Relaxed structures from a DFT study of interstitial Li at the In core of the Lomer edge dislocation in InP (F-43m)

They can include metastable forms and reference structures, such as a clean host or a free molecule. Learned potentials proposed many of the starting structures, and made any amorphous part.

The defect in the dipole's cell (In280LiP280, charge +3), relaxed in r2SCAN:
561
Lattice="20.6708 -20.9767 -2.0937 20.6722 20.9767 2.0832 0 0 16.707" pbc="T T T"
In 20.701 -18.759 -0.003
P 18.727 -17.208 -0.005
P 22.859 -17.249 -0.005
In 21.264 -12.772 -0.006
In 25.399 -12.796 -0.007
In 17.215 -12.661 -0.004
In 13.133 -12.465 -0.003
P 23.346 -11.26 -0.007
P 27.553 -11.339 -0.007
P 19.279 -11.201 -0.005
P 11.021 -11.11 -0.003
P 15.234 -11.112 -0.004
In 13.125 -7.065 -0.004
In 8.889 -6.987 -0.002
In 17.219 -6.855 -0.004
In 21.211 -6.746 -0.005
In 25.362 -6.734 -0.007
In 29.584 -6.645 -0.007
In 33.802 -6.644 -0.008
P 11.024 -5.628 -0.003
P 6.936 -5.428 -0.003
P 15.093 -5.439 -0.003
P 19.121 -5.223 -0.005
P 23.235 -5.222 -0.006
P 27.414 -5.171 -0.007
P 35.971 -5.172 -0.009
P 31.693 -5.056 -0.008
Li 12.979 -4.131 -0.004
In 9.091 -1.508 -0.002
In 12.923 -1.331 -0.003
In 1.54 -0.767 -0.001
In 5.628 -0.836 -0.002
In 16.43 -0.832 -0.004
In 20.509 -0.763 -0.005
In 24.698 -0.733 -0.006
In 38.691 -0.734 -0.01
In 28.973 -0.647 -0.007
In 34.415 -0.648 -0.009
P 20.225 -20.202 2.083
In 23.121 -15.775 2.084
In 19.003 -15.746 2.084
P 25.281 -14.308 2.08
P 21.107 -14.245 2.083
P 17.117 -14.085 2.085
In 19.303 -9.758 2.083
In 23.369 -9.76 2.082
In 27.551 -9.788 2.082
In 11.012 -9.729 2.091
In 15.239 -9.733 2.093
P 13.127 -8.37 2.115
P 8.919 -8.343 2.099
P 17.264 -8.254 2.089
P 25.45 -8.252 2.082
P 21.313 -8.218 2.083
P 29.62 -8.198 2.081
In 10.946 -4.259 2.13
In 6.993 -4.047 2.107
In 15.076 -4.034 2.143
In 18.931 -3.772 2.092
In 23.03 -3.74 2.084
In 27.268 -3.66 2.082
In 36.12 -3.661 2.079
In 31.694 -3.507 2.08
P 12.917 -2.66 2.11
P 5.241 -2.27 2.095
P 16.809 -2.256 2.098
P 20.889 -2.213 2.086
P 25.05 -2.203 2.082
P 38.337 -2.203 2.078
P 29.366 -2.113 2.081
P 34.021 -2.114 2.079
In 8.529 2.044 2.13
In 4.213 2.203 2.102
In 17.833 2.211 2.102
In 22.017 2.222 2.086
In 37.282 2.249 2.079
In 26.106 2.251 2.083
In 29.917 2.758 2.081
In 33.468 2.757 2.081
P 11.02 3.248 2.096
P 6.474 3.618 2.084
P 15.576 3.633 2.089
P 19.858 3.731 2.085
P 23.99 3.772 2.083
P 27.811 4.073 2.081
P 35.576 4.07 2.08
P 31.694 4.472 2.081
In 8.946 8.032 2.089
In 13.099 8.035 2.089
In 17.317 8.184 2.085
In 21.452 8.207 2.083
In 25.503 8.325 2.082
In 29.578 8.514 2.081
P 11.022 9.621 2.086
P 15.162 9.639 2.085
P 19.369 9.718 2.084
P 23.435 9.778 2.082
P 27.483 9.874 2.081
In 25.51 14.138 2.082
In 17.353 14.243 2.084
In 21.503 14.232 2.083
P 19.477 15.754 2.083
P 23.587 15.751 2.082
P 9.081 -2.628 2.186
In 13.506 2.084 2.151
In 20.699 -18.759 4.173
P 22.856 -17.251 4.171
P 18.726 -17.208 4.172
In 21.264 -12.771 4.171
In 25.399 -12.797 4.169
In 17.217 -12.661 4.176
In 13.133 -12.463 4.176
P 23.347 -11.26 4.17
P 27.552 -11.339 4.17
P 19.28 -11.199 4.171
P 11.019 -11.111 4.182
P 15.236 -11.115 4.183
In 8.925 -6.952 4.194
In 13.106 -6.951 4.188
In 17.21 -6.841 4.18
In 21.216 -6.745 4.174
In 25.364 -6.734 4.17
In 29.585 -6.644 4.169
In 33.803 -6.644 4.168
P 11.019 -5.586 4.224
P 6.929 -5.443 4.193
P 15.11 -5.448 4.203
P 19.132 -5.228 4.178
P 23.241 -5.223 4.172
P 27.416 -5.171 4.17
P 35.97 -5.171 4.168
P 31.693 -5.056 4.169
In 9.649 -1.17 4.246
In 12.382 -1.186 4.228
In 1.554 -0.762 4.18
In 5.699 -0.834 4.191
In 16.345 -0.821 4.2
In 20.493 -0.759 4.178
In 24.695 -0.733 4.171
In 38.694 -0.733 4.167
In 28.972 -0.647 4.169
In 34.416 -0.647 4.168
P 7.922 0.633 4.187
P 14.113 0.619 4.173
P 3.744 0.75 4.178
P 18.303 0.754 4.176
P 22.491 0.776 4.172
P 26.704 0.832 4.17
P 36.684 0.831 4.167
P 30.577 1.378 4.169
P 32.809 1.377 4.169
In 11.021 4.848 4.196
In 6.657 5.12 4.177
In 15.39 5.131 4.182
In 19.595 5.206 4.175
In 23.714 5.235 4.171
In 27.695 5.502 4.17
In 35.691 5.5 4.169
In 31.693 5.82 4.169
P 8.918 6.461 4.177
P 13.125 6.463 4.177
P 17.437 6.675 4.174
P 21.609 6.734 4.172
P 25.599 6.897 4.17
P 29.588 7.132 4.17
P 33.799 7.131 4.169
In 11.022 11.184 4.176
In 15.165 11.19 4.174
In 19.347 11.218 4.173
In 23.413 11.222 4.17
In 27.482 11.263 4.173
P 17.264 12.725 4.173
P 25.446 12.725 4.17
P 13.094 12.779 4.174
P 21.4 12.759 4.172
In 19.688 17.237 4.172
In 23.791 17.205 4.175
P 21.827 18.762 4.174
P 20.226 -20.204 6.259
In 23.121 -15.775 6.259
In 19.004 -15.747 6.26
P 25.279 -14.305 6.258
P 21.107 -14.245 6.259
P 17.118 -14.087 6.263
In 19.304 -9.758 6.261
In 23.371 -9.76 6.259
In 27.551 -9.788 6.258
In 11.02 -9.709 6.267
In 15.23 -9.711 6.266
P 8.915 -8.345 6.275
P 13.126 -8.344 6.271
P 17.272 -8.257 6.265
P 25.452 -8.252 6.259
P 21.317 -8.22 6.261
P 29.621 -8.198 6.257
In 11.02 -4.13 6.287
In 7.043 -4.008 6.274
In 15 -4.006 6.282
In 18.918 -3.762 6.266
In 23.029 -3.738 6.261
In 27.268 -3.659 6.258
In 36.12 -3.66 6.256
In 31.694 -3.506 6.257
P 9.071 -2.587 6.274
P 12.973 -2.588 6.266
P 5.244 -2.274 6.269
P 16.801 -2.274 6.267
P 20.89 -2.215 6.262
P 25.051 -2.203 6.259
P 38.336 -2.203 6.255
P 29.366 -2.113 6.258
P 34.021 -2.114 6.256
In 8.505 2.041 6.279
In 13.533 2.032 6.274
In 4.206 2.197 6.269
In 17.838 2.201 6.267
In 22.017 2.221 6.261
In 37.282 2.249 6.255
In 26.106 2.251 6.259
In 29.917 2.758 6.257
In 33.468 2.756 6.257
P 11.022 3.224 6.265
P 6.458 3.624 6.264
P 15.58 3.617 6.259
P 19.859 3.728 6.261
P 23.99 3.771 6.259
P 27.811 4.072 6.258
P 35.575 4.069 6.256
P 31.693 4.471 6.257
In 8.945 8.031 6.266
In 13.1 8.033 6.266
In 17.317 8.183 6.264
In 21.453 8.208 6.26
In 25.501 8.324 6.259
In 29.578 8.515 6.261
P 11.022 9.62 6.263
P 15.162 9.639 6.262
P 19.368 9.718 6.261
P 23.435 9.779 6.258
P 27.482 9.871 6.261
In 25.508 14.136 6.262
In 17.353 14.244 6.261
In 21.502 14.234 6.261
P 23.584 15.749 6.263
P 19.475 15.755 6.261
In 20.7 -18.76 8.347
P 22.856 -17.25 8.347
P 18.727 -17.21 8.348
In 21.265 -12.772 8.348
In 25.4 -12.797 8.347
In 17.215 -12.657 8.349
P 23.348 -11.261 8.348
P 27.553 -11.339 8.346
P 19.282 -11.201 8.349
P 15.235 -11.11 8.35
In 17.203 -6.834 8.35
In 21.214 -6.743 8.348
In 25.365 -6.733 8.347
In 29.585 -6.644 8.346
In 33.803 -6.643 8.345
P 19.132 -5.228 8.349
P 23.241 -5.223 8.348
P 27.417 -5.171 8.346
P 35.97 -5.171 8.344
P 31.693 -5.055 8.345
In 16.333 -0.827 8.35
In 20.489 -0.758 8.349
In 24.694 -0.732 8.347
In 38.695 -0.733 8.343
In 28.971 -0.647 8.346
In 34.416 -0.647 8.344
P 18.298 0.749 8.349
P 22.49 0.775 8.348
P 26.703 0.831 8.347
P 36.684 0.83 8.343
P 30.577 1.378 8.345
P 32.809 1.377 8.345
In 15.385 5.116 8.35
In 19.594 5.205 8.348
In 23.712 5.234 8.347
In 27.694 5.502 8.347
In 35.691 5.499 8.345
In 31.693 5.82 8.346
P 17.432 6.668 8.349
P 21.608 6.733 8.348
P 25.597 6.895 8.346
P 29.587 7.13 8.348
P 33.799 7.129 8.346
In 15.165 11.191 8.35
In 19.347 11.22 8.349
In 23.412 11.222 8.348
P 17.264 12.726 8.349
P 25.443 12.723 8.35
P 21.399 12.759 8.349
In 19.69 17.239 8.349
P 21.828 18.761 8.348
In 13.134 -12.46 8.35
P 11.022 -11.108 8.351
In 8.937 -6.927 8.351
In 13.101 -6.93 8.35
P 11.021 -5.559 8.351
P 6.93 -5.435 8.351
P 15.114 -5.442 8.351
In 9.65 -1.208 8.351
In 12.39 -1.207 8.351
In 1.557 -0.762 8.353
In 5.711 -0.83 8.352
P 7.934 0.624 8.351
P 14.11 0.622 8.35
P 3.746 0.747 8.353
In 11.023 4.833 8.351
In 6.654 5.123 8.351
P 8.92 6.456 8.351
P 13.124 6.457 8.35
In 11.022 11.185 8.351
In 27.483 11.267 8.351
P 13.094 12.779 8.35
In 23.801 17.212 8.35
P 20.225 -20.203 10.436
In 23.121 -15.774 10.434
In 19.005 -15.747 10.436
P 25.281 -14.307 10.437
P 21.107 -14.244 10.437
P 17.118 -14.087 10.436
In 19.305 -9.759 10.437
In 23.371 -9.759 10.435
In 27.552 -9.788 10.434
In 11.02 -9.709 10.434
In 15.23 -9.711 10.434
P 8.915 -8.345 10.427
P 13.126 -8.344 10.429
P 17.273 -8.257 10.435
P 25.452 -8.252 10.435
P 21.316 -8.22 10.436
P 29.621 -8.198 10.434
In 11.02 -4.13 10.414
In 7.043 -4.008 10.428
In 15 -4.006 10.419
In 18.918 -3.762 10.432
In 23.029 -3.737 10.435
In 27.268 -3.659 10.434
In 36.12 -3.66 10.433
In 31.694 -3.506 10.434
P 9.071 -2.586 10.428
P 12.973 -2.587 10.435
P 5.244 -2.274 10.435
P 16.801 -2.274 10.432
P 20.89 -2.215 10.435
P 25.051 -2.203 10.435
P 38.336 -2.203 10.432
P 29.366 -2.113 10.435
P 34.021 -2.114 10.433
In 8.505 2.041 10.424
In 13.533 2.032 10.427
In 4.206 2.197 10.436
In 17.838 2.201 10.431
In 22.017 2.221 10.435
In 37.282 2.249 10.432
In 26.105 2.25 10.435
In 29.917 2.757 10.434
In 33.468 2.756 10.434
P 11.022 3.224 10.437
P 6.458 3.624 10.439
P 15.58 3.617 10.441
P 19.859 3.728 10.436
P 23.99 3.771 10.436
P 27.81 4.071 10.435
P 35.575 4.069 10.433
P 31.693 4.47 10.434
In 8.945 8.031 10.436
In 13.1 8.033 10.434
In 17.316 8.183 10.434
In 21.452 8.208 10.436
In 25.499 8.322 10.435
In 29.58 8.519 10.434
P 11.022 9.62 10.438
P 15.162 9.639 10.437
P 19.368 9.717 10.436
P 23.433 9.778 10.435
P 27.479 9.867 10.435
In 25.515 14.145 10.435
In 17.353 14.245 10.438
In 21.504 14.235 10.437
P 23.584 15.749 10.436
P 19.475 15.755 10.437
In 20.701 -18.759 12.522
P 18.727 -17.208 12.525
P 22.859 -17.249 12.523
In 21.264 -12.771 12.526
In 25.399 -12.796 12.524
In 17.218 -12.661 12.523
In 13.133 -12.463 12.525
P 23.347 -11.26 12.525
P 27.553 -11.339 12.523
P 19.28 -11.2 12.527
P 11.019 -11.111 12.519
P 15.237 -11.115 12.517
In 8.925 -6.952 12.508
In 13.107 -6.951 12.513
In 17.211 -6.841 12.519
In 21.216 -6.745 12.523
In 25.365 -6.734 12.523
In 29.585 -6.644 12.522
In 33.803 -6.644 12.521
P 11.019 -5.586 12.478
P 6.93 -5.442 12.51
P 15.11 -5.449 12.498
P 19.132 -5.228 12.52
P 23.241 -5.223 12.523
P 27.416 -5.171 12.523
P 35.97 -5.171 12.521
P 31.693 -5.056 12.522
In 9.649 -1.17 12.456
In 12.382 -1.186 12.474
In 1.554 -0.762 12.526
In 5.699 -0.833 12.512
In 16.345 -0.821 12.5
In 20.493 -0.759 12.52
In 24.695 -0.733 12.523
In 38.694 -0.734 12.52
In 28.971 -0.647 12.523
In 34.416 -0.648 12.521
P 7.922 0.633 12.516
P 14.113 0.619 12.527
P 3.744 0.75 12.526
P 18.303 0.755 12.522
P 22.491 0.777 12.524
P 26.703 0.831 12.524
P 36.684 0.831 12.52
P 30.577 1.378 12.522
P 32.809 1.377 12.522
In 11.021 4.849 12.506
In 6.658 5.12 12.526
In 15.389 5.131 12.517
In 19.595 5.207 12.522
In 23.713 5.234 12.524
In 27.694 5.502 12.522
In 35.692 5.499 12.521
In 31.693 5.82 12.521
P 8.918 6.461 12.525
P 13.125 6.463 12.524
P 17.437 6.675 12.524
P 21.609 6.734 12.525
P 25.598 6.895 12.524
P 29.588 7.13 12.521
P 33.799 7.129 12.52
In 11.023 11.184 12.526
In 15.165 11.19 12.525
In 19.346 11.219 12.525
In 23.412 11.221 12.524
In 27.482 11.267 12.519
P 17.263 12.726 12.526
P 25.442 12.723 12.521
P 13.094 12.779 12.526
P 21.398 12.758 12.524
In 19.69 17.239 12.524
In 23.801 17.213 12.521
P 21.828 18.761 12.523
P 9.081 -2.628 14.516
In 13.506 2.085 14.549
P 20.221 -20.199 14.613
In 23.124 -15.776 14.613
In 19.004 -15.746 14.614
P 25.283 -14.308 14.612
P 21.109 -14.246 14.613
P 17.118 -14.086 14.614
In 19.303 -9.758 14.615
In 23.369 -9.759 14.613
In 27.551 -9.788 14.612
In 11.011 -9.729 14.61
In 15.239 -9.733 14.606
P 13.127 -8.371 14.586
P 8.919 -8.343 14.603
P 17.264 -8.254 14.611
P 25.451 -8.252 14.612
P 21.313 -8.218 14.613
P 29.62 -8.198 14.611
In 10.945 -4.259 14.571
In 6.993 -4.046 14.596
In 15.077 -4.035 14.558
In 18.931 -3.772 14.606
In 23.031 -3.74 14.611
In 27.268 -3.66 14.611
In 36.12 -3.661 14.609
In 31.694 -3.507 14.61
P 12.918 -2.661 14.592
P 5.241 -2.27 14.608
P 16.809 -2.256 14.602
P 20.89 -2.212 14.611
P 25.05 -2.203 14.612
P 38.337 -2.203 14.608
P 29.366 -2.113 14.611
P 34.021 -2.114 14.61
In 8.529 2.044 14.573
In 4.212 2.203 14.603
In 17.833 2.211 14.596
In 22.016 2.222 14.61
In 37.282 2.249 14.608
In 26.106 2.251 14.612
In 29.917 2.758 14.611
In 33.468 2.756 14.61
P 11.02 3.248 14.605
P 6.474 3.618 14.62
P 15.576 3.633 14.611
P 19.858 3.731 14.612
P 23.989 3.772 14.613
P 27.811 4.072 14.611
P 35.576 4.07 14.61
P 31.693 4.472 14.61
In 8.946 8.032 14.614
In 13.099 8.035 14.612
In 17.317 8.184 14.614
In 21.452 8.208 14.613
In 25.501 8.324 14.612
In 29.578 8.514 14.608
P 11.022 9.621 14.615
P 15.162 9.639 14.614
P 19.369 9.718 14.614
P 23.434 9.779 14.613
P 27.481 9.871 14.609
In 25.508 14.137 14.608
In 17.353 14.244 14.614
In 21.502 14.233 14.612
P 23.584 15.749 14.609
P 19.475 15.754 14.613
P 7.944 0.668 16.705
P 3.723 0.777 16.706
P 14.155 0.757 16.704
P 18.327 0.786 16.703
P 22.497 0.782 16.702
P 26.705 0.832 16.701
P 36.683 0.831 16.697
P 30.577 1.379 16.699
P 32.809 1.378 16.699
In 11.024 4.851 16.704
In 6.661 5.123 16.705
In 15.383 5.131 16.703
In 19.593 5.205 16.702
In 23.713 5.235 16.702
In 27.695 5.503 16.7
In 35.691 5.5 16.698
In 31.693 5.82 16.699
P 8.921 6.462 16.705
P 13.123 6.465 16.704
P 17.434 6.672 16.703
P 21.607 6.733 16.702
P 25.598 6.896 16.7
P 29.588 7.132 16.698
P 33.799 7.131 16.697
In 11.022 11.185 16.704
In 15.165 11.19 16.703
In 19.347 11.219 16.702
In 23.413 11.222 16.701
In 27.482 11.264 16.696
P 17.264 12.725 16.703
P 25.446 12.725 16.7
P 13.094 12.779 16.704
P 21.4 12.759 16.701
In 19.688 17.237 16.701
In 23.791 17.205 16.697
P 21.827 18.762 16.699
